Relaxed structures from a DFT study of Zn substituting for Sc at the Σ5 (210)[001] symmetric tilt grain boundary in L12 Al3Sc

They can include metastable forms and reference structures, such as a clean host or a free molecule. Learned potentials proposed many of the starting structures, and made any amorphous part.

A bicrystal and its third vector (Al126Sc41Zn), relaxed in r2SCAN:
168
Lattice="12.2598 0 0 0 9.1379 0.0056 0 0.0161 26.3585" pbc="T T T"
Al 2.043 1.537 0.211
Al 6.129 1.536 0.213
Al 10.215 1.537 0.211
Sc -0.001 8.481 0.868
Sc 4.088 8.479 0.862
Sc 8.17 8.479 0.862
Al 2.046 4.01 1.261
Al 6.129 4.009 1.261
Al 10.212 4.01 1.261
Al -0.001 2.272 1.923
Al 4.086 2.27 1.927
Al 8.172 2.27 1.927
Al 2.044 6.929 2.248
Al 10.214 6.929 2.248
Al 6.129 6.932 2.253
Al 2.044 0.463 2.858
Al 6.129 0.465 2.862
Al 10.214 0.463 2.858
Sc -0.001 5.03 2.962
Sc 4.09 5.031 2.964
Sc 8.168 5.031 2.964
Al -0.001 7.8 3.821
Al 4.085 7.801 3.822
Al 8.173 7.801 3.822
Al 2.044 3.205 3.876
Al 6.129 3.203 3.881
Al 10.214 3.205 3.876
Sc -0.001 1.393 4.732
Sc 4.076 1.388 4.751
Sc 8.181 1.388 4.751
Al 2.046 5.934 4.8
Al 6.129 5.929 4.806
Al 10.212 5.934 4.8
Al 2.032 8.688 5.648
Al 6.129 8.698 5.641
Al 10.225 8.688 5.648
Al -0.001 4.118 5.69
Al 4.083 4.121 5.696
Al 8.175 4.121 5.696
Al 2.031 2.292 6.597
Al 6.129 2.295 6.594
Al 10.227 2.292 6.597
Sc -0.001 6.86 6.571
Sc 4.089 6.865 6.587
Sc 8.169 6.865 6.587
Al 4.076 0.466 7.498
Al 8.182 0.466 7.498
Al 2.037 5.047 7.533
Al 10.221 5.047 7.533
Al -0.001 0.443 7.554
Al 6.129 5.033 7.55
Sc -0.001 3.216 8.422
Sc 4.069 3.207 8.445
Sc 8.189 3.207 8.445
Al 2.002 7.81 8.415
Al 6.129 7.788 8.375
Al 10.256 7.81 8.415
Al 1.996 1.35 9.303
Al 6.129 1.391 9.297
Al 10.261 1.35 9.303
Al 4.09 5.933 9.35
Al 8.168 5.933 9.35
Al -0.001 6.01 9.343
Sc 4.112 8.689 10.22
Sc 8.146 8.689 10.22
Al 2.02 4.135 10.305
Al 6.129 4.105 10.317
Al 10.238 4.135 10.305
Al 2.036 6.821 10.921
Al 6.129 6.763 10.934
Al 10.222 6.821 10.921
Al -0.001 2.28 11.174
Al 4.079 2.3 11.239
Al 8.179 2.3 11.239
Al 1.978 0.512 11.827
Al 10.28 0.512 11.827
Al 6.129 0.599 11.914
Zn -0.001 7.954 12.04
Sc -0.001 5.135 12.27
Sc 4.071 5.185 12.281
Sc 8.187 5.185 12.281
Al 2.015 2.99 12.955
Al 10.244 2.99 12.955
Al 6.129 3.059 12.958
Al 2.18 7.635 13.418
Al 6.129 7.645 13.38
Al 10.078 7.635 13.418
Sc 4.08 0.739 14.027
Sc 8.178 0.739 14.027
Sc -0.001 0.766 14.069
Al 2.059 5.145 14.413
Al 10.199 5.145 14.413
Al 6.129 5.167 14.414
Al -0.001 6.91 15.037
Al 4.117 6.899 15.121
Al 8.141 6.899 15.121
Al 2.053 2.268 15.435
Al 6.129 2.258 15.426
Al 10.204 2.268 15.435
Al 2.047 8.729 16.029
Al 6.129 8.729 16.032
Al 10.21 8.729 16.029
Sc -0.001 4.161 16.115
Sc 4.092 4.156 16.143
Sc 8.165 4.156 16.143
Al -0.001 1.396 17.008
Al 4.088 1.386 17
Al 8.169 1.386 17
Al 2.043 5.985 17.031
Al 10.215 5.985 17.031
Al 6.129 5.982 17.051
Sc -0.001 7.795 17.894
Sc 4.085 7.796 17.913
Sc 8.173 7.796 17.913
Al 2.04 3.262 17.98
Al 6.129 3.257 17.982
Al 10.218 3.262 17.98
Al 2.04 0.498 18.811
Al 6.129 0.496 18.814
Al 10.217 0.498 18.811
Al -0.001 5.068 18.859
Al 4.082 5.068 18.87
Al 8.176 5.068 18.87
Sc -0.001 2.329 19.77
Sc 4.086 2.327 19.767
Sc 8.171 2.327 19.767
Al 2.039 6.894 19.76
Al 6.129 6.895 19.766
Al 10.218 6.894 19.76
Al 2.042 4.155 20.718
Al 6.129 4.153 20.721
Al 10.216 4.155 20.718
Al -0.001 8.72 20.658
Al 4.085 8.721 20.662
Al 8.172 8.721 20.662
Al 2.042 1.393 21.552
Al 6.129 1.391 21.552
Al 10.216 1.393 21.552
Sc -0.001 5.992 21.617
Sc 4.085 5.991 21.62
Sc 8.173 5.991 21.62
Al -0.001 3.26 22.535
Al 4.085 3.26 22.534
Al 8.173 3.26 22.534
Al 2.041 7.804 22.479
Al 6.129 7.807 22.479
Al 10.217 7.804 22.479
Sc -0.001 0.49 23.392
Sc 4.084 0.491 23.394
Sc 8.174 0.491 23.394
Al 2.042 5.063 23.5
Al 6.129 5.065 23.501
Al 10.216 5.063 23.5
Al 2.042 2.389 24.108
Al 6.129 2.389 24.107
Al 10.216 2.389 24.108
Al -0.001 6.871 24.433
Al 4.085 6.873 24.434
Al 8.173 6.873 24.434
Al 2.041 8.61 25.097
Al 6.129 8.613 25.095
Al 10.217 8.61 25.097
Sc -0.001 3.934 25.495
Sc 4.088 3.941 25.489
Sc 8.17 3.941 25.489
Al 2.042 6.136 26.145
Al 10.216 6.136 26.145
Al 6.129 6.138 26.15

A bicrystal and its third vector (Al42Sc13Zn), relaxed in r2SCAN:
56
Lattice="4.0866 0 0 0 9.1379 -0.0042 0 -0.0122 26.351" pbc="T T T"
Al 2.043 1.54 0.229
Sc 0 8.487 0.875
Al 2.043 4.015 1.273
Al 0 2.274 1.942
Al 2.043 6.942 2.26
Al 2.043 0.471 2.877
Sc 0 5.044 2.967
Al 0 7.818 3.836
Al 2.043 3.217 3.887
Sc 0 1.398 4.773
Al 2.043 5.953 4.81
Al 0 4.138 5.694
Al 2.043 8.702 5.676
Al 2.043 2.318 6.602
Sc 0 6.884 6.587
Al 2.043 5.08 7.538
Al 0 0.452 7.604
Sc 0 3.268 8.417
Al 2.043 7.848 8.486
Al 2.043 1.382 9.266
Al 0 6.034 9.344
Al 2.043 4.094 10.29
Al 2.043 6.726 10.938
Al 0 2.181 11.111
Al 2.043 0.379 11.692
Zn 0 7.925 11.879
Sc 0 5 12.25
Al 2.043 2.86 12.907
Al 2.043 7.587 13.486
Sc 0 0.715 14.015
Al 2.043 5.051 14.383
Al 0 6.819 15.108
Al 2.043 2.218 15.411
Al 2.043 8.69 16.033
Sc 0 4.096 16.133
Al 0 1.33 16.993
Al 2.043 5.924 17.025
Sc 0 7.737 17.906
Al 2.043 3.199 17.975
Al 2.043 0.443 18.809
Al 0 5.008 18.865
Sc 0 2.271 19.766
Al 2.043 6.835 19.758
Al 2.043 4.097 20.718
Al 0 8.666 20.661
Al 2.043 1.338 21.553
Sc 0 5.936 21.618
Al 0 3.205 22.536
Al 2.043 7.749 22.482
Sc 0 0.435 23.391
Al 2.043 5.006 23.504
Al 2.043 2.33 24.112
Al 0 6.816 24.436
Al 2.043 8.56 25.098
Sc 0 3.882 25.495
Al 2.043 6.083 26.15
